Relaxed structures from a DFT study of a Si vacancy near the interface of SiO2 on the polar faces of 4H-SiC (model 4)

They can include metastable forms and reference structures, such as a clean host or a free molecule. Learned potentials proposed many of the starting structures, and made any amorphous part.

A periodic cell (C92H8O62Si117, charge -1, net moment 1 μB), relaxed in r2SCAN:
279
Lattice="11.0972 0 0 -0.4268 11.089 0 -0.2095 -0.4619 25.8273" pbc="T T T"
C 7.111 9.982 0.527
C 10.186 9.206 0.566
C 6.696 1.949 0.683
C 8.873 4.146 0.663
C 4.152 10.677 0.73
C 1.589 0.37 0.772
C 9.682 1.106 0.763
C 3.743 2.574 0.846
C 0.727 3.317 0.758
C 5.918 4.739 0.828
C 2.933 5.536 0.806
C -0.06 6.302 0.84
C 8.077 7.064 0.85
C 5.066 7.752 0.837
C 2.143 8.578 0.834
Si 6.303 0.172 1.222
Si 8.43 2.388 1.323
Si 1.675 6.793 1.347
Si 8.776 10.391 1.252
Si 3.312 0.834 1.392
Si 0.281 1.578 1.4
Si 2.454 3.813 1.379
Si 10.578 4.584 1.378
Si 7.63 5.34 1.402
Si 4.641 6.026 1.376
Si 9.79 7.589 1.421
Si 6.786 8.295 1.369
Si 0.717 9.724 1.398
Si 5.427 3.074 1.522
Si 3.834 8.986 1.523
C 6.369 0.184 3.151
C 8.439 2.418 3.228
C 3.319 0.819 3.281
C 0.263 1.534 3.286
C 2.467 3.802 3.278
C 10.603 4.577 3.269
C 7.66 5.368 3.289
C 4.681 6.056 3.276
C 1.691 6.786 3.255
C 6.855 8.376 3.259
C 0.642 9.631 3.348
C 5.458 3.096 3.358
C 9.883 7.7 3.358
C 3.824 9.006 3.356
Si 7.473 10.222 3.702
Si 1.577 0.321 3.903
Si 6.768 1.868 3.877
Si 3.743 2.567 3.918
Si 0.746 3.297 3.894
Si 8.906 4.099 3.895
Si 5.946 4.839 3.917
Si 2.956 5.542 3.879
Si -0.017 6.306 3.89
Si 8.108 7.131 3.894
Si 5.152 7.805 3.912
Si 2.095 8.491 3.913
Si 4.268 10.739 3.887
Si 9.58 1.068 3.96
C 10.499 8.965 4.049
C 10.259 9.21 5.59
C 7.259 10.015 5.721
C 1.668 0.369 5.779
C 9.773 1.144 5.832
C 6.798 1.851 5.779
C 3.79 2.581 5.795
C 0.802 3.325 5.778
C 8.925 4.073 5.786
C 5.95 4.815 5.795
C 2.961 5.548 5.768
C -0.023 6.282 5.774
C 8.082 7.04 5.776
C 5.114 7.774 5.788
C 2.114 8.502 5.787
C 4.259 10.735 5.775
Si 8.521 8.778 6.327
Si -0.472 10.957 6.349
Si 8.075 0.615 6.42
Si 5.095 1.36 6.413
Si 2.082 2.098 6.406
Si 10.204 2.844 6.432
Si 7.226 3.574 6.415
Si 4.237 4.312 6.395
Si 1.251 5.047 6.389
Si 9.357 5.799 6.395
Si 6.379 6.543 6.409
Si 3.403 7.275 6.395
Si 0.406 8.007 6.389
Si 5.566 9.508 6.376
Si 2.545 10.234 6.394
C -0.04 -0.129 8.264
C 8.068 0.623 8.322
C 5.095 1.355 8.313
C 2.091 2.107 8.294
C 10.208 2.839 8.335
C 7.23 3.572 8.319
C 4.241 4.307 8.28
C 1.25 5.05 8.278
C 9.355 5.79 8.291
C 6.365 6.533 8.299
C 3.39 7.269 8.288
C 0.392 8.015 8.289
C 8.519 8.763 8.254
C 5.532 9.496 8.3
C 2.539 10.235 8.289
Si 1.674 0.379 8.887
Si 9.775 1.099 8.933
Si 6.799 1.851 8.948
Si 3.808 2.587 8.901
Si 0.816 3.341 8.933
Si 8.938 4.071 8.947
Si 5.941 4.802 8.914
Si 2.962 5.535 8.888
Si -0.032 6.277 8.893
Si 8.073 7.033 8.884
Si 5.091 7.775 8.917
Si 2.111 8.505 8.896
Si 10.207 9.254 8.898
Si 7.239 9.986 8.925
Si 4.244 10.714 8.934
C 1.678 0.394 10.765
C 6.799 1.85 10.848
C 3.811 2.582 10.775
C 0.814 3.346 10.832
C 5.93 4.793 10.802
C 2.96 5.519 10.759
C -0.03 6.275 10.771
C 8.06 7.024 10.764
C 5.08 7.771 10.82
C 2.104 8.5 10.78
C 10.207 9.259 10.784
C 7.233 9.982 10.841
C 4.234 10.709 10.848
C 9.771 1.094 10.851
C 8.941 4.073 10.855
Si 9.782 7.518 11.339
Si 3.384 0.884 11.431
Si 0.387 1.61 11.421
Si 5.489 3.065 11.448
Si 2.545 3.792 11.425
Si 7.631 5.297 11.421
Si 4.647 6.033 11.401
Si 1.688 6.755 11.362
Si 6.798 8.258 11.435
Si 0.831 9.759 11.366
Si 6.375 0.122 11.478
Si 8.505 2.348 11.493
Si 10.648 4.588 11.504
Si 3.784 8.98 11.484
Si 8.934 10.45 11.519
C 1.719 6.7 13.208
C 9.773 7.512 13.16
C 0.868 9.805 13.213
C 0.369 1.614 13.283
C 2.654 3.671 13.33
C 7.59 5.279 13.308
C 4.623 6.031 13.275
C 6.8 8.244 13.333
C 6.366 0.122 13.38
C 3.416 1.034 13.351
C 8.484 2.358 13.419
C 5.333 3.014 13.366
C 10.672 4.609 13.519
C 3.759 8.978 13.467
C 8.936 10.416 13.562
C 3.797 2.578 13.791
Si 8.121 7.017 13.833
Si 1.687 0.423 13.879
Si 5.835 4.774 13.9
Si 2.954 5.465 13.882
Si 0.025 6.481 13.95
Si 5.11 7.707 13.94
Si 1.925 8.43 13.941
Si 9.797 1.11 14.012
Si 6.748 1.858 14.003
Si 0.881 3.286 13.979
Si 8.882 4.111 14.027
Si 10.37 9.108 13.953
Si 4.203 10.765 13.965
Si 7.146 9.938 14.073
H 3.784 2.586 14.884
C 0.404 8.017 15.168
O 8.446 6.971 15.45
O 1.514 0.447 15.531
O 5.663 4.882 15.533
O 2.827 5.438 15.516
O 10.068 1.215 15.648
O 6.928 1.898 15.635
O 0.903 3.019 15.628
O 5.379 7.485 15.558
O 4.236 10.711 15.61
O 8.607 4.335 15.653
O 6.736 9.853 15.697
Si 0.482 1.536 16.191
H 0.407 8.07 16.25
Si 8.461 5.729 16.497
Si 5.614 6.186 16.515
Si 5.413 10.209 16.611
Si 2.898 5.486 17.125
Si 6.711 1.827 17.227
O 7.049 6.003 17.306
O 9.79 5.715 17.404
O 1.448 6.098 17.542
O 4.312 6.243 17.488
O 6.233 0.338 17.587
O 5.504 2.842 17.562
O 4.764 9.183 17.712
O 0.566 1.438 17.781
O 3.178 4.09 17.899
O 8.017 2.021 18.18
Si -0.021 6.175 18.248
Si 4.452 3.401 18.646
O -0.371 7.717 18.619
O 10.499 10.34 19.141
Si 0.233 0.833 19.239
Si 4.572 9.552 19.293
O 3.978 -0.304 19.549
O 3.736 2.238 19.461
O 0.061 5.173 19.539
O 5.378 4.282 19.665
Si -0.028 8.914 19.651
O 10.088 1.711 19.823
Si 8.472 1.941 19.75
O 1.578 8.959 19.764
O 6.043 9.82 19.846
O 1.586 0.89 20.132
Si 3.207 0.943 20.222
O 2.249 6.409 20.244
O 4.019 8.309 20.185
O 7.921 3.36 20.356
O 7.838 0.739 20.646
Si 2.519 7.967 20.633
Si 6.439 3.862 20.836
Si 1.076 5.396 20.764
O 8.296 9.358 21.021
Si 7.007 10.307 21.016
O 10.568 8.474 21.128
O 1.781 4.098 21.431
O 5.821 2.554 21.553
O 8.514 6.781 21.709
O 3.628 1.108 21.787
O 6.54 5.109 21.85
Si 9.139 8.269 21.847
O 0.356 6.133 22.011
O 2.114 8.154 22.204
Si 4.596 2.175 22.517
O 6.32 10.028 22.453
Si 7.434 6.119 22.735
O 3.857 3.567 22.889
Si 2.451 4.321 22.916
Si 1.338 6.975 23.027
O 2.548 5.902 23.325
O 6.514 7.37 23.301
O 9.152 8.511 23.457
Si 6.06 8.929 23.63
O 5.22 1.579 23.889
O 8.193 5.226 23.897
O 4.457 8.99 23.877
O 7.668 2.597 24.051
O 10.142 3.393 24.116
O 1.578 3.761 24.123
O -0.026 9.986 24.08
O 2.895 -0.291 24.182
O 0.792 1.365 24.171
O 0.287 7.397 24.173
Si 8.645 3.793 24.602
Si 10.355 8.628 24.556
Si 1.384 -0.024 24.738
Si 0.436 2.831 24.742
Si 6.285 2.317 24.872
O 6.829 9.525 24.904
Si 3.379 9.643 24.887
O 5.755 3.877 25.227
O 2.341 8.379 25.252
H 9.484 0.657 25.489
H 2.757 5.082 25.542
H 3.599 2.119 25.579
H -0.308 5.855 25.573
H 7.936 6.605 25.586
H 4.802 7.305 25.571

A periodic cell (C92H8O62Si117), relaxed in r2SCAN:
279
Lattice="11.0972 0 0 -0.4268 11.089 0 -0.2095 -0.4619 25.8273" pbc="T T T"
C 7.099 9.979 0.531
C 10.181 9.212 0.555
C 6.694 1.949 0.681
C 8.871 4.146 0.664
C 4.146 10.681 0.733
C 1.585 0.373 0.772
C 9.682 1.104 0.77
C 3.74 2.576 0.843
C 0.724 3.326 0.754
C 5.915 4.74 0.823
C 2.926 5.541 0.799
C -0.068 6.314 0.845
C 5.053 7.75 0.829
C 2.134 8.586 0.833
C 8.076 7.063 0.855
Si 6.294 0.175 1.214
Si 8.77 10.396 1.236
Si 8.427 2.388 1.315
Si 1.671 6.799 1.337
Si 3.309 0.838 1.388
Si 0.288 1.589 1.388
Si 2.452 3.818 1.371
Si 10.574 4.591 1.371
Si 7.628 5.337 1.399
Si 4.635 6.024 1.367
Si 9.786 7.607 1.415
Si 6.771 8.284 1.353
Si 0.704 9.73 1.391
Si 5.425 3.074 1.516
Si 3.826 8.99 1.516
C 6.366 0.177 3.155
C 8.449 2.396 3.228
C 6.829 8.348 3.248
C 3.32 0.822 3.279
C 0.291 1.556 3.279
C 2.473 3.81 3.273
C 10.598 4.594 3.266
C 7.661 5.363 3.288
C 4.675 6.051 3.27
C 1.684 6.796 3.25
C 5.464 3.092 3.353
C 9.865 7.774 3.365
C 3.811 9.01 3.352
C 0.6 9.644 3.358
Si 7.399 10.148 3.699
Si 1.591 0.336 3.914
Si 9.654 1.106 3.946
Si 6.769 1.864 3.88
Si 3.747 2.572 3.918
Si 0.76 3.318 3.895
Si 8.908 4.095 3.9
Si 5.943 4.835 3.918
Si 2.955 5.543 3.879
Si -0.01 6.314 3.897
Si 8.097 7.122 3.905
Si 5.126 7.79 3.912
Si 2.097 8.486 3.923
Si 4.259 10.741 3.891
C 10.516 8.968 4.077
C 10.271 9.204 5.578
C 7.269 10.011 5.694
C 1.676 0.372 5.781
C 9.78 1.126 5.811
C 6.801 1.848 5.776
C 3.793 2.582 5.792
C 0.805 3.325 5.774
C 8.927 4.066 5.784
C 5.949 4.812 5.792
C 2.959 5.549 5.764
C -0.027 6.284 5.771
C 8.08 7.034 5.775
C 5.112 7.77 5.783
C 2.114 8.504 5.788
C 4.261 10.734 5.773
Si 8.521 8.768 6.332
Si 8.077 0.614 6.415
Si 5.097 1.36 6.416
Si 2.089 2.102 6.411
Si 10.208 2.839 6.429
Si 7.225 3.571 6.418
Si 4.237 4.312 6.398
Si 1.253 5.046 6.394
Si 9.355 5.792 6.401
Si 6.375 6.537 6.414
Si 3.404 7.272 6.402
Si 0.42 7.994 6.403
Si 5.566 9.504 6.373
Si 2.551 10.236 6.402
Si -0.457 10.959 6.36
C 8.521 8.764 8.247
C -0.036 -0.13 8.262
C 8.073 0.619 8.311
C 5.096 1.354 8.311
C 2.093 2.108 8.293
C 10.209 2.834 8.326
C 7.231 3.571 8.316
C 4.241 4.307 8.277
C 1.25 5.05 8.276
C 9.355 5.788 8.288
C 6.365 6.532 8.296
C 3.39 7.269 8.287
C 0.392 8.016 8.288
C 5.537 9.496 8.291
C 2.542 10.234 8.289
Si 1.679 0.38 8.893
Si 9.777 1.097 8.936
Si 6.801 1.849 8.949
Si 3.81 2.587 8.905
Si 0.817 3.34 8.935
Si 8.938 4.067 8.949
Si 5.941 4.8 8.918
Si 2.962 5.534 8.892
Si -0.032 6.273 8.898
Si 8.073 7.03 8.887
Si 5.093 7.774 8.92
Si 2.115 8.506 8.903
Si 10.207 9.255 8.902
Si 7.241 9.985 8.928
Si 4.248 10.715 8.937
C 1.68 0.394 10.764
C 9.772 1.093 10.847
C 6.802 1.848 10.844
C 3.813 2.581 10.774
C 0.815 3.345 10.828
C 5.932 4.792 10.8
C 2.961 5.518 10.758
C -0.029 6.274 10.77
C 8.062 7.024 10.76
C 5.082 7.771 10.817
C 2.105 8.499 10.779
C 10.208 9.259 10.781
C 7.235 9.981 10.837
C 4.237 10.707 10.845
C 8.943 4.071 10.851
Si 9.783 7.517 11.34
Si 3.387 0.883 11.433
Si 0.389 1.609 11.422
Si 5.492 3.063 11.449
Si 2.546 3.791 11.427
Si 7.633 5.296 11.421
Si 4.648 6.032 11.402
Si 1.69 6.753 11.365
Si 6.799 8.257 11.436
Si 0.833 9.758 11.368
Si 6.377 0.121 11.48
Si 8.507 2.347 11.495
Si 10.649 4.587 11.508
Si 3.786 8.979 11.487
Si 8.935 10.449 11.523
C 1.721 6.699 13.207
C 9.774 7.512 13.158
C 0.87 9.804 13.211
C 3.419 1.033 13.35
C 0.371 1.613 13.28
C 2.655 3.67 13.328
C 7.592 5.279 13.304
C 4.624 6.03 13.273
C 6.801 8.244 13.329
C 6.368 0.121 13.377
C 8.485 2.357 13.417
C 5.335 3.013 13.365
C 10.673 4.608 13.516
C 3.76 8.977 13.464
C 8.937 10.416 13.558
C 3.799 2.577 13.789
Si 8.122 7.016 13.834
Si 1.689 0.423 13.88
Si 5.837 4.774 13.901
Si 2.956 5.464 13.885
Si 5.111 7.706 13.941
Si 1.926 8.429 13.942
Si 9.799 1.109 14.013
Si 6.75 1.857 14.006
Si 0.883 3.285 13.98
Si 8.883 4.111 14.027
Si 0.026 6.481 13.951
Si 10.371 9.108 13.954
Si 4.205 10.763 13.967
Si 7.147 9.937 14.074
H 3.786 2.585 14.882
C 0.405 8.017 15.167
O 8.448 6.969 15.447
O 1.515 0.447 15.528
O 5.664 4.882 15.531
O 2.828 5.436 15.516
O 10.07 1.213 15.646
O 6.929 1.899 15.634
O 0.904 3.017 15.626
O 8.607 4.334 15.65
O 5.381 7.484 15.556
O 4.239 10.707 15.609
O 6.738 9.851 15.695
Si 0.484 1.534 16.193
H 0.408 8.071 16.249
Si 8.462 5.728 16.497
Si 5.615 6.186 16.517
Si 5.416 10.206 16.613
Si 2.899 5.487 17.127
Si 6.71 1.828 17.229
O 7.05 6.002 17.305
O 9.794 5.713 17.398
O 1.449 6.103 17.539
O 4.313 6.244 17.486
O 6.237 0.337 17.585
O 5.498 2.838 17.559
O 4.768 9.18 17.714
O 0.571 1.436 17.781
O 3.177 4.092 17.901
O 8.014 2.027 18.182
Si -0.021 6.176 18.244
Si 4.451 3.402 18.646
O -0.374 7.716 18.618
O 10.498 10.341 19.143
Si 0.233 0.835 19.24
Si 4.566 9.556 19.293
O 3.967 -0.302 19.538
O 3.734 2.244 19.47
O 0.062 5.17 19.533
Si -0.029 8.915 19.648
O 5.381 4.282 19.664
O 10.091 1.718 19.82
Si 8.476 1.947 19.75
O 1.576 8.955 19.766
O 6.029 9.838 19.857
O 1.583 0.893 20.138
Si 3.203 0.943 20.218
O 2.252 6.405 20.249
O 4.018 8.313 20.19
O 7.927 3.366 20.36
Si 2.519 7.965 20.633
O 7.849 0.744 20.653
Si 6.442 3.861 20.833
Si 1.074 5.392 20.759
O 8.285 9.349 21.012
Si 7.008 10.315 21.015
O 10.564 8.472 21.126
O 1.778 4.093 21.431
O 5.83 2.549 21.551
O 8.51 6.776 21.71
O 3.629 1.103 21.785
Si 9.133 8.265 21.834
O 6.534 5.103 21.859
O 0.351 6.127 22.008
O 2.114 8.149 22.208
Si 4.599 2.173 22.504
O 6.333 10.037 22.464
Si 7.427 6.119 22.733
O 3.867 3.57 22.879
Si 2.458 4.316 22.908
Si 1.334 6.966 23.018
O 2.541 5.894 23.334
O 6.513 7.373 23.308
O 9.149 8.513 23.448
Si 6.067 8.935 23.628
O 5.218 1.579 23.886
O 8.184 5.234 23.907
O 4.464 8.998 23.888
O 7.675 2.595 24.056
O 10.146 3.416 24.117
O 1.602 3.737 24.123
O -0.017 9.978 24.074
O 2.896 -0.275 24.186
O 0.76 1.358 24.178
O 0.288 7.389 24.175
Si 10.356 8.622 24.535
Si 8.643 3.8 24.595
Si 1.38 -0.022 24.73
Si 0.435 2.837 24.733
Si 6.283 2.317 24.862
O 6.838 9.525 24.912
Si 3.377 9.653 24.881
O 5.754 3.876 25.227
O 2.332 8.395 25.256
H 9.489 0.643 25.495
H 2.747 5.089 25.535
H 3.598 2.12 25.576
H -0.322 5.875 25.578
H 7.945 6.597 25.591
H 4.781 7.304 25.562

A periodic cell (C92H8O62Si117, charge -4), relaxed in r2SCAN:
279
Lattice="11.0972 0 0 -0.4268 11.089 0 -0.2095 -0.4619 25.8273" pbc="T T T"
C 10.205 9.23 0.554
C 1.639 0.406 0.701
C 9.742 1.143 0.702
C 6.715 1.922 0.71
C 0.765 3.337 0.724
C 8.884 4.138 0.663
C -0.034 6.287 0.741
C 2.177 8.552 0.741
C 7.179 9.975 0.687
C 4.171 10.664 0.743
C 3.771 2.574 0.85
C 5.927 4.724 0.838
C 2.954 5.534 0.795
C 8.037 7.05 0.77
C 5.072 7.746 0.842
Si 6.317 0.145 1.292
Si 8.465 2.373 1.335
Si 1.672 6.793 1.319
Si 8.912 10.48 1.318
Si 3.329 0.836 1.408
Si 0.344 1.601 1.363
Si 2.482 3.819 1.38
Si 10.6 4.598 1.373
Si 7.635 5.338 1.405
Si 4.649 6.018 1.388
Si 9.769 7.528 1.365
Si 6.783 8.252 1.403
Si 0.803 9.743 1.365
Si 5.445 3.063 1.544
Si 3.821 8.969 1.537
C 9.732 7.365 3.148
C 0.971 9.765 3.139
C 8.771 10.598 3.102
C 6.305 0.135 3.22
C 0.362 1.59 3.241
C 8.469 2.394 3.236
C 1.667 6.788 3.225
C 3.348 0.879 3.289
C 2.492 3.818 3.274
C 10.626 4.538 3.258
C 7.599 5.309 3.287
C 4.656 6.022 3.285
C 6.787 8.265 3.276
C 5.475 3.071 3.372
C 3.83 8.972 3.368
Si 1.615 0.3 3.84
Si 9.734 1.054 3.812
Si -0.088 6.338 3.824
Si 7.254 10.007 3.819
Si 6.785 1.833 3.88
Si 3.761 2.577 3.915
Si 0.777 3.302 3.867
Si 8.903 4.092 3.869
Si 5.929 4.806 3.915
Si 2.922 5.557 3.864
Si 8.128 7.065 3.851
Si 5.112 7.757 3.913
Si 2.033 8.533 3.856
Si 4.203 10.731 3.892
C 9.751 1.108 5.749
C 1.642 0.365 5.764
C 6.781 1.843 5.788
C 3.775 2.585 5.802
C 0.789 3.32 5.769
C 8.908 4.071 5.777
C 5.924 4.806 5.803
C 2.93 5.548 5.766
C -0.055 6.288 5.753
C 8.06 7.029 5.774
C 5.08 7.758 5.802
C 2.072 8.504 5.773
C 7.2 9.992 5.756
C 4.214 10.727 5.792
C 10.184 9.246 5.987
Si 8.067 0.604 6.388
Si 5.071 1.352 6.402
Si 2.059 2.081 6.383
Si 10.177 2.818 6.378
Si 7.211 3.57 6.399
Si 4.209 4.315 6.387
Si 1.209 5.058 6.362
Si 9.34 5.807 6.374
Si 6.367 6.537 6.399
Si 3.352 7.283 6.378
Si 0.337 8.04 6.363
Si 8.514 8.768 6.362
Si 5.511 9.498 6.389
Si 2.49 10.227 6.38
Si 10.596 10.934 6.359
C -0.052 -0.072 8.312
C 8.056 0.615 8.319
C 5.074 1.353 8.32
C 2.076 2.109 8.294
C 10.182 2.836 8.312
C 7.209 3.57 8.32
C 4.217 4.308 8.286
C 1.225 5.046 8.274
C 9.331 5.794 8.297
C 6.337 6.525 8.308
C 3.364 7.268 8.291
C 0.392 7.989 8.315
C 8.436 8.746 8.315
C 5.492 9.495 8.317
C 2.503 10.234 8.301
Si 10.18 9.258 8.809
Si 1.646 0.39 8.894
Si 9.762 1.107 8.934
Si 6.784 1.844 8.932
Si 3.785 2.587 8.889
Si 0.792 3.338 8.903
Si 8.92 4.074 8.923
Si 5.918 4.8 8.903
Si 2.933 5.536 8.872
Si -0.048 6.28 8.884
Si 8.04 7.03 8.894
Si 5.062 7.769 8.907
Si 2.079 8.498 8.892
Si 7.204 9.979 8.933
Si 4.206 10.713 8.926
C 1.667 0.401 10.786
C 3.792 2.583 10.781
C 0.791 3.345 10.828
C 5.911 4.793 10.81
C 2.938 5.522 10.761
C -0.053 6.272 10.782
C 8.037 7.015 10.786
C 5.059 7.773 10.829
C 2.087 8.504 10.794
C 10.186 9.263 10.767
C 9.744 1.104 10.869
C 6.779 1.852 10.855
C 8.92 4.07 10.856
C 7.205 9.992 10.863
C 4.214 10.714 10.862
Si 9.764 7.527 11.326
Si 3.366 0.886 11.435
Si 0.367 1.611 11.414
Si 5.47 3.067 11.442
Si 2.522 3.795 11.411
Si 7.614 5.295 11.421
Si 4.626 6.035 11.394
Si 1.665 6.759 11.354
Si 6.779 8.26 11.431
Si 0.804 9.761 11.354
Si 6.353 0.128 11.483
Si 8.484 2.351 11.492
Si 10.625 4.589 11.49
Si 3.762 8.985 11.479
Si 8.919 10.45 11.498
C 1.703 6.705 13.211
C 9.757 7.519 13.161
C 0.849 9.809 13.216
C 0.353 1.62 13.289
C 2.636 3.678 13.328
C 7.574 5.282 13.321
C 4.607 6.038 13.281
C 6.783 8.252 13.342
C 6.349 0.131 13.4
C 3.403 1.04 13.367
C 8.466 2.367 13.434
C 5.316 3.021 13.376
C 10.654 4.613 13.525
C 3.742 8.986 13.481
C 8.922 10.423 13.572
C 3.779 2.586 13.8
Si 8.107 7.024 13.826
Si 1.67 0.426 13.873
Si 5.819 4.782 13.899
Si 2.937 5.471 13.872
Si 0.007 6.485 13.944
Si 5.092 7.717 13.936
Si 1.907 8.435 13.937
Si 9.781 1.116 14.011
Si 6.733 1.869 14.009
Si 0.865 3.295 13.969
Si 8.869 4.118 14.032
Si 10.352 9.114 13.95
Si 4.188 10.769 13.978
Si 7.14 9.947 14.07
H 3.761 2.603 14.893
C 0.387 8.02 15.169
O 1.502 0.454 15.534
O 5.652 4.896 15.54
O 2.823 5.44 15.517
O 8.428 6.987 15.454
O 0.898 3.033 15.626
O 5.363 7.505 15.565
O 4.235 10.702 15.633
O 10.056 1.228 15.656
O 6.918 1.924 15.651
O 8.61 4.352 15.671
O 6.751 9.87 15.711
Si 0.475 1.551 16.178
H 0.389 8.076 16.251
Si 8.452 5.75 16.5
Si 5.603 6.205 16.512
Si 5.432 10.224 16.619
Si 2.891 5.501 17.119
Si 6.715 1.852 17.241
O 7.036 6.022 17.312
O 9.767 5.751 17.436
O 1.434 6.099 17.536
O 4.301 6.266 17.489
O 6.236 0.363 17.596
O 5.515 2.87 17.591
O 0.576 1.476 17.773
O 4.835 9.205 17.758
O 3.184 4.113 17.906
O 8.015 2.031 18.209
Si -0.027 6.219 18.253
O -0.347 7.779 18.578
Si 4.46 3.443 18.665
O 10.505 10.393 19.134
Si 0.243 0.885 19.234
Si 4.585 9.622 19.32
O 3.954 -0.252 19.501
O 3.74 2.287 19.482
O 0.056 5.259 19.573
Si -0.013 8.964 19.631
O 5.384 4.328 19.679
O 1.592 9.023 19.748
O 10.109 1.779 19.814
Si 8.486 1.971 19.779
O 5.994 9.96 19.971
O 1.59 0.942 20.132
Si 3.211 0.983 20.227
O 2.258 6.488 20.21
O 4.03 8.369 20.186
O 7.91 3.382 20.373
Si 2.53 8.034 20.633
O 7.929 0.76 20.707
Si 1.102 5.483 20.781
Si 6.434 3.903 20.865
O 8.288 9.301 20.933
O -0.509 8.506 21.093
Si 7.069 10.332 21.087
O 1.833 4.179 21.402
O 5.791 2.609 21.577
O 8.586 6.775 21.723
O 3.648 1.115 21.781
O 6.559 5.166 21.848
Si 9.168 8.284 21.834
O 0.424 6.216 22.041
O 2.155 8.232 22.197
Si 4.584 2.187 22.558
O 6.528 10.065 22.578
Si 7.504 6.121 22.761
O 3.799 3.546 22.946
Si 2.444 4.393 22.924
Si 1.404 7.069 23.08
O 2.627 5.976 23.294
O 6.616 7.389 23.33
O 9.181 8.602 23.413
Si 6.214 8.95 23.744
O 5.229 1.564 23.894
O 8.249 5.173 23.863
O 4.606 9.051 23.904
O -0.022 10.084 24.05
O 2.956 -0.349 24.137
O 1.013 1.458 24.092
O 7.652 2.573 24.053
O 10.123 3.261 24.096
O 1.452 3.944 24.071
O 0.297 7.503 24.151
Si 8.662 3.74 24.622
Si 10.357 8.726 24.578
Si 1.463 0.021 24.702
Si 0.471 2.85 24.726
Si 6.29 2.291 24.91
Si 3.449 9.621 24.893
O 6.995 9.46 25.041
O 5.749 3.851 25.23
O 2.465 8.292 25.152
H 9.554 0.719 25.431
H 2.791 5.078 25.533
H -0.223 5.784 25.476
H 7.751 6.599 25.511
H 3.621 2.123 25.584
H 4.8 7.28 25.577
